Relaxed structures: Fm-3m MgS(100) on Fd-3m Si(110)

6 cells of MgS(100) on 4 of Si(110), with [001] along [001]; the film is strained by +4.8% and −1.1% in the plane and −0.7% along its normal. The learned potential PET-MAD placed the film on the substrate, for up to three pairs of terminations. DFT then relaxed up to 6 Å on each side of the interface, with the rest of the substrate held and the rest of the film rigid, and the same atoms of each slab alone.

The interface (8 H, 42 Mg, 42 S and 96 Si atoms), relaxed in r2SCAN+rVV10:
188
Lattice="0 5.431 0 -15.3612 0 0 0 0 53.76" pbc="T T F"
H -15.353 2.223 6.691
H -11.513 2.223 6.691
H -7.673 2.223 6.691
H -3.832 2.223 6.691
H -13.43 4.58 6.691
H -9.589 4.58 6.691
H -5.749 4.58 6.691
H -1.909 4.58 6.691
Si -13.434 0.02 7.907
Si -9.593 0.02 7.907
Si -5.753 0.02 7.907
Si -1.913 0.02 7.907
Si -15.353 1.355 7.908
Si -11.513 1.355 7.908
Si -7.672 1.355 7.908
Si -3.832 1.355 7.908
Si -15.355 2.723 9.807
Si -11.515 2.723 9.807
Si -7.675 2.723 9.807
Si -3.834 2.723 9.807
Si -13.434 4.077 9.806
Si -9.594 4.077 9.806
Si -5.754 4.077 9.806
Si -1.913 4.077 9.806
Si -13.439 0.004 11.721
Si -9.598 0.004 11.721
Si -5.758 0.004 11.721
Si -1.918 0.004 11.721
Si -15.357 1.359 11.72
Si -11.517 1.359 11.72
Si -7.677 1.359 11.72
Si -3.836 1.359 11.72
Si -11.521 2.716 13.634
Si -7.681 2.716 13.634
Si -3.84 2.716 13.634
Si 0 2.716 13.634
Si -13.441 4.073 13.634
Si -9.601 4.073 13.634
Si -5.76 4.073 13.634
Si -1.92 4.073 13.634
Si -13.441 0 15.554
Si -9.601 0 15.554
Si -5.76 0 15.554
Si -1.92 0 15.554
Si -11.521 1.358 15.554
Si -7.681 1.358 15.554
Si -3.84 1.358 15.554
Si 0 1.358 15.554
Si -11.521 2.716 17.475
Si -7.681 2.716 17.475
Si -3.84 2.716 17.475
Si 0 2.716 17.475
Si -13.441 4.073 17.475
Si -9.601 4.073 17.475
Si -5.76 4.073 17.475
Si -1.92 4.073 17.475
Si -13.441 0 19.395
Si -9.601 0 19.395
Si -5.76 0 19.395
Si -1.92 0 19.395
Si -11.521 1.358 19.395
Si -7.681 1.358 19.395
Si -3.84 1.358 19.395
Si 0 1.358 19.395
Si -11.521 2.716 21.315
Si -7.681 2.716 21.315
Si -3.84 2.716 21.315
Si 0 2.716 21.315
Si -13.441 4.073 21.315
Si -9.601 4.073 21.315
Si -5.76 4.073 21.315
Si -1.92 4.073 21.315
Si -13.441 0 23.235
Si -9.601 0 23.235
Si -5.76 0 23.235
Si -1.92 0 23.235
Si -11.521 1.358 23.235
Si -7.681 1.358 23.235
Si -3.84 1.358 23.235
Si 0 1.358 23.235
Si -7.665 2.7 25.139
Si -3.854 2.744 25.113
Si -9.59 4.045 25.113
Si -5.779 4.089 25.14
Si -15.355 2.71 25.191
Si -11.535 2.719 25.187
Si -13.453 4.079 25.191
Si -1.91 4.071 25.188
Si -9.551 0.015 26.956
Si -3.896 1.343 26.956
Si -1.958 0.067 27.092
Si -11.489 1.292 27.092
Si -7.662 1.399 27.076
Si -5.785 5.39 27.076
Si -0.012 1.365 27.166
Si -13.435 5.424 27.167
Si -3.947 2.542 28.902
Si -11.238 2.747 28.912
Si -2.211 4.042 28.912
Si -9.502 4.246 28.902
Si -7.701 2.713 29.001
Si -0.114 2.868 29.034
Si -13.336 3.919 29.033
Si -5.747 4.075 29.001
S -10.809 2.017 31.095
S -2.64 4.771 31.094
S -0.26 2.014 31.151
S -13.189 4.773 31.151
Mg -3.089 1.9 31.286
Mg -10.362 4.889 31.286
Mg -7.847 1.934 31.47
Mg -13.169 2.015 31.536
Mg -0.281 4.772 31.536
Mg -5.605 4.854 31.47
S -5.428 1.967 31.869
S -8.024 4.821 31.869
S -13.17 2.03 34.054
S -2.756 2.015 34.058
S -10.697 4.772 34.059
S -0.282 4.758 34.054
Mg -5.476 2.035 34.215
Mg -10.559 2.075 34.16
S -8.104 2.067 34.209
Mg -0.332 2.055 34.209
Mg -13.12 4.733 34.209
S -5.348 4.72 34.209
Mg -2.893 4.713 34.16
Mg -7.977 4.753 34.216
Mg -13.127 2.036 36.729
S -10.566 2.036 36.729
Mg -8.006 2.036 36.729
S -5.446 2.036 36.729
Mg -2.886 2.036 36.729
S -0.326 2.036 36.729
S -13.127 4.751 36.729
Mg -10.566 4.751 36.729
S -8.006 4.751 36.729
Mg -5.446 4.751 36.729
S -2.886 4.751 36.729
Mg -0.326 4.751 36.729
S -13.127 2.036 39.3
Mg -10.566 2.036 39.3
S -8.006 2.036 39.3
Mg -5.446 2.036 39.3
S -2.886 2.036 39.3
Mg -0.326 2.036 39.3
Mg -13.127 4.751 39.3
S -10.566 4.751 39.3
Mg -8.006 4.751 39.3
S -5.446 4.751 39.3
Mg -2.886 4.751 39.3
S -0.326 4.751 39.3
Mg -13.127 2.036 41.871
S -10.566 2.036 41.871
Mg -8.006 2.036 41.871
S -5.446 2.036 41.871
Mg -2.886 2.036 41.871
S -0.326 2.036 41.871
S -13.127 4.751 41.871
Mg -10.566 4.751 41.871
S -8.006 4.751 41.871
Mg -5.446 4.751 41.871
S -2.886 4.751 41.871
Mg -0.326 4.751 41.871
S -13.127 2.031 44.412
S -8.007 2.031 44.412
S -2.886 2.031 44.412
S -10.567 4.746 44.412
S -5.446 4.746 44.412
S -0.326 4.746 44.412
Mg -10.567 2.039 44.487
Mg -5.446 2.039 44.487
Mg -0.326 2.039 44.487
Mg -13.127 4.755 44.487
Mg -8.006 4.755 44.487
Mg -2.886 4.755 44.487
Mg -13.128 2.039 46.899
Mg -8.008 2.039 46.899
Mg -2.888 2.039 46.899
Mg -10.568 4.755 46.899
Mg -5.448 4.755 46.899
Mg -0.327 4.755 46.899
S -10.568 2.032 47.079
S -5.447 2.032 47.079
S -0.327 2.032 47.079
S -13.128 4.748 47.079
S -8.007 4.748 47.079
S -2.887 4.748 47.079

The strained slab of Fm-3m MgS(100) alone (42 Mg and 42 S atoms), relaxed in r2SCAN+rVV10:
84
Lattice="0 5.431 0 -15.3612 0 0 0 0 28.8" pbc="T T F"
S -10.572 2.029 6.607
S -5.451 2.029 6.607
S -0.331 2.029 6.607
S -13.132 4.744 6.607
S -8.012 4.744 6.607
S -2.891 4.744 6.607
Mg -13.132 2.032 6.791
Mg -8.012 2.032 6.791
Mg -2.891 2.032 6.791
Mg -10.572 4.748 6.791
Mg -5.452 4.748 6.791
Mg -0.331 4.748 6.791
Mg -10.571 2.032 9.211
Mg -5.451 2.032 9.211
Mg -0.33 2.032 9.211
Mg -13.131 4.747 9.211
Mg -8.011 4.747 9.211
Mg -2.891 4.747 9.211
S -13.131 2.03 9.276
S -8.011 2.03 9.276
S -2.891 2.03 9.276
S -10.571 4.746 9.276
S -5.451 4.746 9.276
S -0.33 4.746 9.276
Mg -13.131 2.034 11.829
S -10.57 2.034 11.829
Mg -8.01 2.034 11.829
S -5.45 2.034 11.829
Mg -2.89 2.034 11.829
S -0.33 2.034 11.829
S -13.131 4.75 11.829
Mg -10.57 4.75 11.829
S -8.01 4.75 11.829
Mg -5.45 4.75 11.829
S -2.89 4.75 11.829
Mg -0.33 4.75 11.829
S -13.131 2.034 14.4
Mg -10.57 2.034 14.4
S -8.01 2.034 14.4
Mg -5.45 2.034 14.4
S -2.89 2.034 14.4
Mg -0.33 2.034 14.4
Mg -13.131 4.75 14.4
S -10.57 4.75 14.4
Mg -8.01 4.75 14.4
S -5.45 4.75 14.4
Mg -2.89 4.75 14.4
S -0.33 4.75 14.4
Mg -13.131 2.034 16.971
S -10.57 2.034 16.971
Mg -8.01 2.034 16.971
S -5.45 2.034 16.971
Mg -2.89 2.034 16.971
S -0.33 2.034 16.971
S -13.131 4.75 16.971
Mg -10.57 4.75 16.971
S -8.01 4.75 16.971
Mg -5.45 4.75 16.971
S -2.89 4.75 16.971
Mg -0.33 4.75 16.971
S -13.131 2.029 19.513
S -8.011 2.029 19.513
S -2.89 2.029 19.513
S -10.571 4.745 19.513
S -5.45 4.745 19.513
S -0.33 4.745 19.513
Mg -10.571 2.038 19.587
Mg -5.45 2.038 19.587
Mg -0.33 2.038 19.587
Mg -13.131 4.753 19.587
Mg -8.011 4.753 19.587
Mg -2.89 4.753 19.587
Mg -13.133 2.038 21.999
Mg -8.012 2.038 21.999
Mg -2.892 2.038 21.999
Mg -10.572 4.753 21.999
Mg -5.452 4.753 21.999
Mg -0.332 4.753 21.999
S -10.572 2.031 22.179
S -5.451 2.031 22.179
S -0.331 2.031 22.179
S -13.132 4.746 22.179
S -8.011 4.746 22.179
S -2.891 4.746 22.179
